Relaxed structures from a DFT study of a vacancy of S in free-standing monolayer 2H-MoS2

They can include metastable forms and reference structures, such as a clean host or a free molecule. Learned potentials proposed many of the starting structures, and made any amorphous part.

A slab (Mo36S71, charge -1, net moment 1 μB), relaxed in HSE06:
107
Lattice="18.902 0 0 -9.451 16.3696 0 0 0 19" pbc="T T F"
S 0 1.831 7.879
S 3.183 1.818 7.917
S 15.719 1.817 7.916
S -1.582 4.56 7.933
S 1.582 4.559 7.934
S 6.312 1.818 7.995
S 9.451 1.818 8.012
S 12.59 1.818 7.995
S 7.879 4.549 8.017
S 11.023 4.549 8.017
S 4.734 4.551 7.995
S 14.168 4.551 7.994
S -3.155 7.28 8.002
S 0 7.28 7.992
S 3.155 7.279 8.003
S 6.304 7.279 8.023
S 9.451 7.28 8.029
S 12.598 7.28 8.022
S -4.73 10.005 8.022
S -1.577 10.004 8.013
S 1.577 10.004 8.013
S 4.73 10.005 8.023
S 7.878 10.007 8.028
S 11.024 10.007 8.028
S -6.308 12.733 8.01
S -3.149 12.725 8.011
S 0 12.727 8.013
S 3.15 12.725 8.011
S 6.308 12.733 8.01
S 9.451 12.733 8.012
S -4.715 15.449 7.983
S 4.715 15.449 7.983
S -7.896 15.461 7.951
S -1.571 15.455 8.005
S 1.57 15.455 8.005
S 7.896 15.46 7.951
Mo 1.585 2.683 9.41
Mo 17.317 2.683 9.409
Mo 3.137 0.011 9.495
Mo 6.298 -0.001 9.541
Mo 12.604 -0.001 9.541
Mo 15.766 0.011 9.495
Mo 0.001 0.077 9.455
Mo 4.717 2.72 9.524
Mo 14.185 2.72 9.523
Mo -3.143 5.442 9.524
Mo 0 5.43 9.503
Mo 3.143 5.441 9.525
Mo -1.574 8.176 9.549
Mo 1.574 8.176 9.55
Mo -4.729 13.645 9.548
Mo 4.729 13.645 9.548
Mo -7.886 13.666 9.543
Mo 7.886 13.666 9.543
Mo 7.873 2.725 9.558
Mo 11.029 2.725 9.557
Mo 6.298 5.453 9.559
Mo 9.451 5.455 9.57
Mo 12.604 5.453 9.558
Mo -4.722 8.181 9.564
Mo 4.722 8.181 9.565
Mo 7.875 8.188 9.575
Mo 11.027 8.188 9.575
Mo -6.304 10.923 9.569
Mo -3.15 10.912 9.563
Mo 0 10.909 9.561
Mo 3.15 10.912 9.564
Mo 6.304 10.922 9.57
Mo 9.451 10.924 9.572
Mo -1.576 13.639 9.557
Mo 1.576 13.639 9.557
Mo 0 16.367 9.556
S 3.076 1.808 11.042
S 15.826 1.808 11.042
S -1.541 4.449 11.023
S 1.54 4.448 11.023
S -7.915 15.559 11.047
S 7.916 15.559 11.047
S 6.278 1.815 11.09
S 9.451 1.814 11.104
S 12.625 1.815 11.09
S 4.703 4.529 11.083
S 7.869 4.54 11.11
S 11.034 4.54 11.11
S 14.199 4.529 11.082
S -3.136 7.247 11.095
S 0 7.234 11.078
S 3.136 7.247 11.095
S 6.293 7.268 11.114
S 9.451 7.274 11.121
S 12.609 7.268 11.113
S -4.724 10.004 11.112
S -1.573 9.991 11.105
S 1.573 9.991 11.105
S 4.724 10.004 11.113
S 7.875 10.014 11.12
S 11.027 10.014 11.12
S -3.156 12.738 11.103
S 0 12.731 11.105
S 3.156 12.738 11.104
S -6.312 12.762 11.101
S 6.312 12.762 11.102
S 9.451 12.766 11.103
S -4.753 15.478 11.071
S -1.583 15.462 11.099
S 1.583 15.462 11.099
S 4.753 15.478 11.071

A slab (Mo36S71, charge -2, net moment 2 μB), relaxed in r2SCAN+rVV10:
107
Lattice="19.0338 0 0 -9.5169 16.4837 0 0 0 19" pbc="T T F"
S 0 1.83 7.86
S 3.199 1.824 7.918
S 15.836 1.825 7.919
S -1.594 4.605 7.919
S 1.593 4.603 7.92
S -7.912 15.548 7.92
S 7.911 15.547 7.919
S 6.354 1.83 8
S 9.517 1.83 8.021
S 12.681 1.83 8
S 4.763 4.581 7.996
S 7.933 4.578 8.025
S 11.101 4.578 8.025
S 14.27 4.582 7.996
S -3.176 7.335 8
S 0 7.348 7.981
S 3.175 7.334 8
S 6.345 7.327 8.025
S 9.517 7.326 8.034
S 12.688 7.327 8.025
S -4.758 10.073 8.022
S -1.587 10.081 8.011
S 1.586 10.081 8.011
S 4.758 10.073 8.021
S 7.93 10.071 8.025
S 11.104 10.071 8.025
S -6.339 12.813 8
S -3.165 12.815 8.011
S 0 12.82 8.015
S 3.165 12.815 8.011
S 6.339 12.812 8
S 9.517 12.814 7.996
S -4.739 15.556 7.98
S -1.578 15.563 8.011
S 1.578 15.563 8.011
S 4.739 15.556 7.98
Mo -0.002 0.017 9.404
Mo -1.569 2.738 9.404
Mo 1.572 2.735 9.404
Mo 3.165 0.005 9.495
Mo 15.87 0.003 9.495
Mo 4.742 2.738 9.529
Mo 14.293 2.738 9.529
Mo -3.157 5.484 9.53
Mo -0.001 5.485 9.496
Mo 3.156 5.483 9.529
Mo -7.932 13.755 9.529
Mo 7.931 13.754 9.529
Mo 7.926 2.742 9.573
Mo 11.109 2.742 9.573
Mo 6.337 5.489 9.57
Mo 9.517 5.491 9.585
Mo 12.697 5.489 9.57
Mo -4.752 8.239 9.573
Mo -1.583 8.242 9.553
Mo 1.582 8.242 9.553
Mo 4.751 8.239 9.573
Mo 7.928 8.243 9.585
Mo 11.105 8.243 9.585
Mo -6.343 10.996 9.573
Mo -3.169 10.99 9.572
Mo 0 10.989 9.57
Mo 3.169 10.99 9.572
Mo 6.343 10.995 9.573
Mo 9.517 10.998 9.57
Mo -4.756 13.739 9.553
Mo -1.585 13.735 9.569
Mo 1.585 13.735 9.569
Mo 4.756 13.738 9.553
Mo -3.173 16.48 9.552
Mo 0 16.48 9.572
Mo 3.173 16.479 9.553
S 3.071 1.828 11.041
S 15.965 1.828 11.039
S -1.533 4.492 11.04
S 1.532 4.489 11.039
S -7.98 15.658 11.038
S 7.979 15.657 11.04
S 6.312 1.826 11.109
S 9.517 1.827 11.128
S 12.722 1.826 11.109
S 4.724 4.558 11.096
S 7.919 4.571 11.131
S 11.115 4.571 11.131
S 14.31 4.558 11.096
S -3.152 7.3 11.109
S 0 7.292 11.086
S 3.151 7.299 11.109
S 6.333 7.319 11.131
S 9.517 7.325 11.14
S 12.701 7.319 11.132
S -4.755 10.075 11.128
S -1.583 10.064 11.122
S 1.583 10.064 11.122
S 4.755 10.074 11.128
S 7.93 10.087 11.131
S 11.103 10.087 11.131
S -3.178 12.827 11.121
S 0 12.82 11.126
S 3.178 12.827 11.121
S -6.357 12.852 11.109
S 6.356 12.85 11.109
S 9.517 12.86 11.096
S -4.787 15.584 11.085
S -1.595 15.569 11.121
S 1.595 15.569 11.121
S 4.788 15.584 11.085

A slab (Mo36S71, charge -2), relaxed in r2SCAN+rVV10:
107
Lattice="19.0338 0 0 -9.5169 16.4837 0 0 0 19" pbc="T T F"
S 0.009 1.84 7.857
S 3.225 1.83 7.898
S 15.836 1.831 7.929
S 1.61 4.619 7.902
S 7.923 15.553 7.936
S 6.367 1.832 7.986
S 9.523 1.832 8.014
S 12.685 1.831 8.003
S -1.582 4.536 7.964
S 4.784 4.593 7.974
S 7.949 4.584 8.017
S 11.114 4.581 8.028
S 14.282 4.573 8.014
S -3.17 7.309 8.016
S -0.003 7.33 7.98
S 3.184 7.342 7.988
S 6.358 7.339 8.018
S 9.529 7.334 8.037
S 12.696 7.325 8.039
S -4.763 10.071 8.034
S -1.594 10.069 8.016
S 1.581 10.074 8.004
S 4.763 10.078 8.015
S 7.938 10.084 8.03
S 11.105 10.082 8.04
S -6.358 12.832 8.017
S -3.179 12.814 8.015
S -0.01 12.813 8.008
S 3.159 12.81 8.001
S 6.345 12.819 8.005
S 9.515 12.832 8.017
S 4.723 15.547 7.966
S -7.967 15.595 7.966
S -4.753 15.56 7.977
S -1.586 15.561 8.003
S 1.571 15.56 8
Mo 1.609 2.75 9.352
Mo 3.171 0.038 9.496
Mo 6.339 0 9.545
Mo 18.918 0.102 9.467
Mo 17.463 2.597 9.458
Mo 4.759 2.748 9.511
Mo 14.291 2.728 9.547
Mo -3.148 5.458 9.549
Mo 0.03 5.469 9.498
Mo 3.174 5.491 9.511
Mo 1.584 8.234 9.546
Mo 4.747 13.734 9.548
Mo 3.164 16.474 9.547
Mo 6.325 16.475 9.494
Mo 7.933 2.744 9.564
Mo 11.11 2.74 9.573
Mo 6.351 5.497 9.557
Mo 9.526 5.494 9.584
Mo 12.705 5.484 9.583
Mo -4.745 8.232 9.586
Mo -1.578 8.228 9.56
Mo 4.757 8.244 9.565
Mo 11.111 8.247 9.595
Mo 7.935 8.251 9.585
Mo -6.346 11.006 9.587
Mo -3.173 10.988 9.578
Mo -0.004 10.983 9.565
Mo 3.166 10.986 9.564
Mo 6.343 11 9.574
Mo 9.516 11.01 9.586
Mo -4.765 13.749 9.56
Mo -1.592 13.734 9.565
Mo 1.578 13.73 9.559
Mo -7.949 13.778 9.551
Mo 7.925 13.763 9.55
Mo -0.005 16.479 9.562
S 3.079 1.859 11.026
S -1.511 4.435 11.033
S 1.566 4.475 11.022
S -8.011 15.709 11.036
S 6.318 1.831 11.099
S 9.515 1.824 11.122
S 12.712 1.815 11.112
S 15.934 1.774 11.088
S 14.314 4.549 11.117
S 4.74 4.567 11.079
S 7.925 4.573 11.123
S 11.115 4.567 11.136
S -3.141 7.286 11.122
S 0.01 7.276 11.087
S 3.158 7.3 11.1
S 6.337 7.323 11.124
S 9.52 7.328 11.142
S 12.705 7.317 11.142
S -4.754 10.075 11.138
S -1.582 10.058 11.123
S 1.582 10.057 11.114
S 4.751 10.074 11.123
S 7.927 10.091 11.137
S 11.104 10.092 11.143
S -3.182 12.831 11.123
S -0.005 12.817 11.119
S 3.168 12.821 11.113
S -6.362 12.868 11.122
S 6.343 12.85 11.114
S 9.512 12.872 11.12
S -4.794 15.6 11.086
S -1.601 15.571 11.113
S 1.584 15.563 11.112
S 4.763 15.571 11.085
S 7.918 15.666 11.089

A slab (Mo36S71, charge +1, net moment 1 μB), relaxed in rev-vdW-DF2:
107
Lattice="19.0201 0 0 -9.5101 16.4719 0 0 0 19" pbc="T T F"
S 0 1.83 7.874
S 3.163 1.853 7.918
S 15.857 1.853 7.918
S -1.601 4.557 7.919
S 1.602 4.558 7.918
S -7.949 15.551 7.918
S 7.948 15.551 7.918
S 6.338 1.839 7.973
S 9.51 1.837 7.982
S 12.682 1.839 7.973
S 4.76 4.578 7.974
S 7.926 4.579 7.989
S 11.094 4.579 7.989
S 14.26 4.578 7.975
S -3.176 7.314 7.974
S 0 7.316 7.955
S 3.176 7.314 7.973
S 6.344 7.32 7.989
S 9.51 7.321 7.996
S 12.676 7.32 7.989
S -4.761 10.062 7.982
S -1.589 10.062 7.969
S 1.588 10.063 7.969
S 4.761 10.062 7.982
S 7.928 10.063 7.989
S 11.092 10.063 7.989
S -6.349 12.809 7.973
S -3.175 12.81 7.969
S 0 12.811 7.967
S 3.175 12.81 7.969
S 6.349 12.809 7.973
S 9.51 12.806 7.975
S -4.759 15.559 7.955
S -1.586 15.561 7.969
S 1.586 15.561 7.969
S 4.759 15.559 7.956
Mo 0 0.048 9.452
Mo 3.137 0.019 9.49
Mo 6.329 0.003 9.53
Mo 9.51 0.001 9.539
Mo 12.691 0.003 9.53
Mo 15.883 0.019 9.49
Mo -1.543 2.72 9.452
Mo 1.543 2.721 9.451
Mo 4.737 2.743 9.531
Mo 7.92 2.746 9.549
Mo 11.1 2.746 9.549
Mo 14.283 2.742 9.531
Mo -3.159 5.476 9.531
Mo 0 5.452 9.49
Mo 3.159 5.476 9.531
Mo -4.753 8.231 9.549
Mo -1.583 8.224 9.53
Mo 1.583 8.224 9.53
Mo 4.753 8.231 9.549
Mo -6.343 10.985 9.549
Mo -3.171 10.98 9.539
Mo 0 10.978 9.532
Mo 3.171 10.98 9.539
Mo 6.343 10.985 9.549
Mo -7.932 13.743 9.531
Mo -4.764 13.734 9.53
Mo -1.588 13.728 9.532
Mo 1.588 13.728 9.532
Mo 4.764 13.733 9.53
Mo 7.932 13.743 9.531
Mo 6.335 5.487 9.554
Mo 9.51 5.489 9.561
Mo 12.685 5.487 9.554
Mo 7.924 8.236 9.56
Mo 11.097 8.236 9.561
Mo 9.51 10.987 9.554
S 3.08 1.828 11.055
S 6.318 1.825 11.102
S 9.51 1.825 11.112
S 12.702 1.825 11.102
S 15.94 1.827 11.055
S -1.538 4.498 11.055
S 1.538 4.499 11.055
S 4.737 4.565 11.104
S 7.919 4.57 11.122
S 11.101 4.57 11.122
S 14.284 4.564 11.104
S -3.155 7.304 11.102
S 0 7.281 11.081
S 3.155 7.304 11.102
S 6.332 7.318 11.122
S 9.51 7.321 11.126
S 12.688 7.318 11.122
S -4.751 10.068 11.112
S -1.581 10.058 11.1
S 1.581 10.058 11.099
S 4.751 10.068 11.112
S 7.923 10.074 11.122
S 11.097 10.074 11.122
S -6.347 12.833 11.102
S -3.175 12.818 11.1
S 0 12.811 11.098
S 3.175 12.818 11.1
S 6.347 12.833 11.102
S 9.51 12.832 11.104
S -7.968 15.635 11.055
S -4.789 15.576 11.081
S -1.594 15.557 11.099
S 1.594 15.557 11.1
S 4.789 15.576 11.081
S 7.968 15.635 11.055

A slab (Mo36S71), relaxed in rev-vdW-DF2:
107
Lattice="19.0201 0 0 -9.5101 16.4719 0 0 0 19" pbc="T T F"
S 0.001 1.83 7.857
S 3.164 1.852 7.922
S 15.856 1.853 7.921
S -1.602 4.56 7.922
S 1.6 4.558 7.923
S -7.947 15.551 7.922
S 7.948 15.552 7.922
S 6.34 1.838 7.981
S 9.51 1.836 7.995
S 12.681 1.838 7.981
S 4.761 4.579 7.981
S 7.927 4.579 8.001
S 11.093 4.579 8.001
S 14.259 4.58 7.981
S -3.177 7.317 7.982
S 0 7.322 7.964
S 3.176 7.316 7.982
S 6.343 7.321 8.001
S 9.51 7.321 8.008
S 12.677 7.321 8.002
S -4.76 10.063 7.996
S -1.588 10.065 7.984
S 1.588 10.065 7.984
S 4.76 10.063 7.995
S 7.927 10.063 8.001
S 11.094 10.063 8.002
S -6.347 12.808 7.981
S -3.173 12.809 7.984
S 0 12.811 7.985
S 3.173 12.809 7.984
S 6.347 12.808 7.981
S 9.51 12.805 7.981
S -4.754 15.556 7.963
S -1.584 15.56 7.984
S 1.585 15.56 7.984
S 4.754 15.556 7.963
Mo 0 0.061 9.447
Mo -1.532 2.715 9.445
Mo 1.532 2.714 9.447
Mo 3.138 0.018 9.494
Mo 6.33 0.005 9.542
Mo 12.691 0.005 9.542
Mo 15.882 0.019 9.493
Mo 4.734 2.745 9.536
Mo 14.287 2.745 9.535
Mo -3.159 5.473 9.536
Mo 0 5.453 9.494
Mo 3.158 5.472 9.536
Mo -1.584 8.224 9.543
Mo 1.584 8.224 9.543
Mo -7.935 13.746 9.535
Mo -4.765 13.733 9.543
Mo 4.765 13.733 9.542
Mo 7.936 13.746 9.535
Mo 9.51 0.001 9.555
Mo 7.918 2.745 9.562
Mo 11.102 2.745 9.562
Mo 6.335 5.487 9.564
Mo 9.51 5.49 9.574
Mo 12.685 5.488 9.565
Mo -4.751 8.231 9.563
Mo 4.751 8.23 9.562
Mo 7.924 8.237 9.574
Mo 11.096 8.237 9.574
Mo -6.343 10.988 9.563
Mo -3.171 10.98 9.555
Mo 0 10.977 9.551
Mo 3.171 10.98 9.555
Mo 6.343 10.988 9.562
Mo 9.51 10.988 9.564
Mo -1.588 13.728 9.55
Mo 1.588 13.728 9.55
S 3.073 1.827 11.06
S 6.312 1.828 11.115
S 9.51 1.827 11.127
S 12.709 1.828 11.114
S 15.948 1.827 11.059
S -1.534 4.492 11.059
S 1.534 4.491 11.059
S 4.733 4.563 11.116
S 7.918 4.57 11.135
S 11.103 4.57 11.135
S 14.287 4.563 11.115
S -3.154 7.297 11.116
S 0 7.276 11.089
S 3.154 7.297 11.115
S 6.331 7.317 11.135
S 9.51 7.321 11.143
S 12.688 7.317 11.136
S -4.753 10.068 11.128
S -1.582 10.055 11.116
S 1.583 10.054 11.116
S 4.753 10.068 11.127
S 7.924 10.076 11.135
S 11.096 10.076 11.136
S -6.353 12.838 11.115
S -3.179 12.819 11.116
S 0 12.812 11.116
S 3.179 12.819 11.115
S 6.353 12.838 11.115
S 9.51 12.838 11.116
S -7.971 15.642 11.059
S -4.793 15.579 11.089
S -1.596 15.56 11.115
S 1.596 15.56 11.115
S 4.794 15.579 11.088
S 7.972 15.643 11.059

A slab (Mo81S161), relaxed in r2SCAN+rVV10:
242
Lattice="28.5506 0 0 -14.2753 24.7256 0 0 0 19" pbc="T T F"
S 0 1.831 7.857
S 3.164 1.853 7.922
S 25.387 1.853 7.922
S -1.6 4.561 7.922
S 1.6 4.561 7.922
S -12.712 23.806 7.922
S 12.712 23.806 7.922
S 6.341 1.838 7.988
S 9.515 1.835 8.013
S 12.688 1.834 8.023
S 15.862 1.834 8.023
S 19.036 1.835 8.013
S 22.209 1.838 7.987
S 4.762 4.581 7.984
S 7.931 4.581 8.011
S 11.103 4.58 8.025
S 14.275 4.58 8.028
S 17.448 4.58 8.024
S 20.619 4.581 8.01
S 23.788 4.581 7.984
S -3.176 7.32 7.987
S 0 7.326 7.968
S 3.176 7.32 7.988
S 6.346 7.326 8.011
S 9.517 7.326 8.025
S 12.689 7.327 8.031
S 15.862 7.327 8.031
S 19.033 7.326 8.025
S 22.204 7.326 8.011
S -4.76 10.07 8.013
S -1.588 10.072 7.999
S 1.588 10.072 8
S 4.76 10.07 8.013
S 7.932 10.072 8.025
S 11.103 10.073 8.031
S 14.275 10.073 8.033
S 17.447 10.073 8.031
S 20.619 10.072 8.024
S -6.346 12.819 8.023
S -3.174 12.819 8.016
S 0 12.82 8.012
S 3.174 12.819 8.016
S 6.346 12.819 8.023
S 9.518 12.82 8.029
S 12.69 12.82 8.031
S 15.861 12.82 8.031
S 19.032 12.82 8.028
S -7.933 15.567 8.023
S -4.76 15.567 8.021
S -1.587 15.567 8.019
S 1.587 15.567 8.019
S 4.76 15.567 8.021
S 7.933 15.567 8.023
S 11.105 15.568 8.024
S 14.275 15.568 8.025
S 17.446 15.568 8.025
S -9.521 18.316 8.013
S -6.347 18.314 8.016
S -3.173 18.315 8.019
S 0 18.315 8.02
S 3.173 18.315 8.019
S 6.347 18.314 8.016
S 9.521 18.316 8.013
S 12.69 18.314 8.011
S 15.86 18.314 8.011
S -11.11 21.062 7.988
S -7.933 21.061 8
S -4.759 21.063 8.012
S -1.586 21.064 8.019
S 1.586 21.063 8.019
S 4.759 21.063 8.012
S 7.933 21.061 8
S 11.11 21.062 7.988
S 14.275 21.058 7.984
S -9.517 23.81 7.968
S -6.345 23.812 8
S -3.173 23.812 8.016
S 0 23.812 8.021
S 3.173 23.812 8.016
S 6.344 23.812 7.999
S 9.517 23.81 7.968
Mo 0 0.063 9.433
Mo -1.531 2.716 9.433
Mo 1.532 2.716 9.433
Mo 3.137 0.02 9.483
Mo 6.328 0.006 9.539
Mo 22.222 0.006 9.539
Mo 25.413 0.02 9.483
Mo 4.732 2.747 9.526
Mo 23.819 2.747 9.526
Mo -3.159 5.472 9.526
Mo 0 5.454 9.483
Mo 3.159 5.472 9.526
Mo -1.584 8.225 9.539
Mo 1.584 8.225 9.539
Mo -12.702 22.001 9.526
Mo -9.531 21.989 9.539
Mo 9.531 21.989 9.539
Mo 12.702 22.001 9.526
Mo 9.508 0.002 9.565
Mo 12.686 0.001 9.575
Mo 15.864 0.001 9.575
Mo 19.042 0.002 9.565
Mo 7.916 2.746 9.56
Mo 11.097 2.747 9.576
Mo 14.275 2.747 9.581
Mo 17.454 2.747 9.576
Mo 20.634 2.746 9.56
Mo 6.335 5.489 9.559
Mo 9.511 5.492 9.577
Mo 12.687 5.493 9.584
Mo 15.864 5.493 9.584
Mo 19.04 5.492 9.576
Mo 22.216 5.489 9.558
Mo -4.75 8.23 9.56
Mo 4.75 8.23 9.56
Mo 7.925 8.238 9.577
Mo 11.1 8.24 9.585
Mo 14.275 8.241 9.588
Mo 17.45 8.24 9.585
Mo 20.625 8.238 9.576
Mo -6.341 10.984 9.576
Mo -3.17 10.981 9.565
Mo 0 10.979 9.558
Mo 3.17 10.981 9.565
Mo 6.341 10.984 9.576
Mo 9.515 10.988 9.584
Mo 12.688 10.99 9.588
Mo 15.862 10.99 9.588
Mo 19.036 10.988 9.584
Mo -7.93 13.737 9.581
Mo -4.758 13.734 9.575
Mo -1.586 13.732 9.571
Mo 1.586 13.732 9.571
Mo 4.758 13.734 9.576
Mo 7.931 13.737 9.581
Mo 11.103 13.739 9.584
Mo 14.275 13.74 9.585
Mo 17.448 13.739 9.584
Mo -9.52 16.489 9.576
Mo -6.347 16.486 9.576
Mo -3.173 16.483 9.575
Mo 0 16.482 9.574
Mo 3.173 16.483 9.575
Mo 6.347 16.486 9.575
Mo 9.52 16.489 9.576
Mo 12.69 16.49 9.576
Mo 15.861 16.49 9.576
Mo -11.109 19.244 9.56
Mo -7.937 19.238 9.565
Mo -4.762 19.233 9.571
Mo -1.587 19.232 9.574
Mo 1.587 19.232 9.574
Mo 4.762 19.233 9.571
Mo 7.937 19.238 9.565
Mo 11.109 19.244 9.56
Mo 14.275 19.243 9.559
Mo -6.353 21.983 9.558
Mo -3.176 21.98 9.571
Mo 0 21.979 9.575
Mo 3.176 21.98 9.57
Mo 6.353 21.983 9.558
S 3.069 1.829 11.037
S 25.482 1.829 11.037
S -1.532 4.491 11.037
S 1.532 4.491 11.037
S -12.739 23.901 11.037
S 12.739 23.9 11.037
S 6.305 1.831 11.098
S 9.499 1.83 11.122
S 12.684 1.83 11.132
S 15.867 1.83 11.132
S 19.052 1.831 11.122
S 22.245 1.831 11.098
S 4.73 4.563 11.096
S 7.913 4.572 11.121
S 11.095 4.575 11.135
S 14.275 4.576 11.138
S 17.456 4.575 11.134
S 20.637 4.572 11.121
S 23.82 4.563 11.095
S -3.152 7.293 11.098
S 0 7.274 11.071
S 3.152 7.293 11.098
S 6.33 7.314 11.121
S 9.508 7.321 11.135
S 12.686 7.324 11.141
S 15.864 7.324 11.141
S 19.043 7.321 11.135
S 22.221 7.314 11.121
S -1.581 10.048 11.108
S 1.581 10.048 11.108
S -4.749 10.058 11.122
S 4.749 10.058 11.122
S 7.924 10.068 11.135
S 11.099 10.072 11.141
S 14.275 10.073 11.143
S 17.451 10.072 11.141
S 20.627 10.068 11.134
S -6.341 12.817 11.132
S -3.169 12.81 11.125
S 0 12.807 11.121
S 3.169 12.81 11.125
S 6.341 12.817 11.133
S 9.515 12.822 11.138
S 12.688 12.824 11.141
S 15.862 12.824 11.141
S 19.036 12.822 11.138
S -7.932 15.573 11.133
S -4.759 15.568 11.13
S -1.586 15.564 11.128
S 1.586 15.564 11.128
S 4.759 15.568 11.13
S 7.932 15.573 11.133
S 11.104 15.577 11.134
S 14.275 15.578 11.135
S 17.446 15.577 11.135
S -9.525 18.331 11.122
S -6.352 18.323 11.125
S -3.176 18.317 11.128
S 0 18.315 11.129
S 3.176 18.317 11.128
S 6.352 18.323 11.125
S 9.525 18.331 11.122
S 12.692 18.334 11.121
S 15.859 18.334 11.121
S -11.122 21.097 11.098
S -7.95 21.08 11.108
S -4.77 21.069 11.121
S -1.59 21.065 11.128
S 1.59 21.065 11.128
S 4.77 21.069 11.121
S 7.95 21.08 11.108
S 11.122 21.097 11.098
S 14.275 21.095 11.096
S -9.562 23.836 11.071
S -6.369 23.818 11.108
S -3.183 23.812 11.125
S 0 23.811 11.13
S 3.183 23.812 11.125
S 6.369 23.818 11.108
S 9.562 23.836 11.071

A slab (Mo36S71, charge -1, net moment 1 μB), relaxed in rev-vdW-DF2:
107
Lattice="19.0201 0 0 -9.5101 16.4719 0 0 0 19" pbc="T T F"
S 0 1.842 7.855
S 3.198 1.835 7.9
S 15.822 1.835 7.902
S -1.595 4.574 7.921
S 1.595 4.574 7.919
S -7.949 15.562 7.937
S 7.948 15.563 7.938
S 6.351 1.831 7.976
S 9.511 1.831 7.994
S 12.669 1.831 7.978
S 4.764 4.58 7.976
S 7.929 4.579 8
S 11.092 4.579 8.001
S 14.256 4.579 7.979
S -3.175 7.32 7.986
S 0 7.319 7.972
S 3.175 7.321 7.984
S 6.344 7.326 8.006
S 9.51 7.327 8.014
S 12.677 7.326 8.007
S -4.76 10.067 8.005
S -1.587 10.063 7.993
S 1.587 10.063 7.993
S 4.76 10.068 8.005
S 7.928 10.073 8.012
S 11.093 10.072 8.012
S -6.349 12.815 7.992
S -3.169 12.804 7.99
S 0 12.805 7.991
S 3.17 12.805 7.991
S 6.349 12.816 7.993
S 9.51 12.818 7.996
S -4.744 15.547 7.961
S 4.744 15.548 7.963
S -1.58 15.552 7.984
S 1.581 15.552 7.985
Mo 1.587 2.689 9.417
Mo 17.434 2.688 9.418
Mo 3.159 0.016 9.493
Mo 6.338 -0.001 9.541
Mo 12.682 0 9.543
Mo 15.861 0.017 9.495
Mo 0 0.095 9.468
Mo 4.746 2.737 9.525
Mo 14.274 2.737 9.528
Mo -3.161 5.471 9.53
Mo 0.001 5.455 9.502
Mo 3.161 5.471 9.528
Mo -4.757 13.732 9.548
Mo 4.757 13.732 9.55
Mo -7.934 13.757 9.547
Mo 7.934 13.757 9.548
Mo 7.922 2.742 9.56
Mo 11.098 2.742 9.561
Mo 6.337 5.487 9.562
Mo 9.51 5.49 9.574
Mo 12.683 5.487 9.564
Mo -4.75 8.232 9.569
Mo -1.582 8.224 9.551
Mo 1.583 8.224 9.55
Mo 4.75 8.232 9.568
Mo 7.924 8.241 9.58
Mo 11.096 8.241 9.58
Mo -6.342 10.993 9.573
Mo -3.169 10.979 9.564
Mo 0 10.975 9.56
Mo 3.169 10.98 9.565
Mo 6.342 10.994 9.573
Mo 9.51 10.997 9.576
Mo -1.585 13.724 9.556
Mo 1.585 13.724 9.556
Mo 0 16.469 9.556
S -1.545 4.466 11.046
S 1.547 4.466 11.045
S 3.092 1.819 11.065
S 6.316 1.825 11.112
S 9.509 1.825 11.127
S 12.703 1.826 11.114
S 15.929 1.819 11.068
S 4.732 4.556 11.106
S 7.917 4.568 11.133
S 11.102 4.568 11.135
S 14.288 4.557 11.109
S -3.153 7.29 11.119
S 0 7.271 11.097
S 3.154 7.29 11.118
S 6.331 7.314 11.137
S 9.51 7.321 11.145
S 12.689 7.315 11.138
S -4.752 10.067 11.135
S -1.582 10.052 11.126
S 1.582 10.052 11.126
S 4.752 10.067 11.135
S 7.924 10.08 11.144
S 11.096 10.08 11.144
S -6.35 12.845 11.124
S -3.175 12.818 11.124
S 0 12.809 11.124
S 3.175 12.818 11.124
S 6.35 12.846 11.125
S 9.51 12.852 11.127
S -4.782 15.577 11.091
S -1.594 15.558 11.118
S 1.593 15.558 11.119
S 4.782 15.577 11.093
S -7.963 15.665 11.071
S 7.963 15.665 11.072
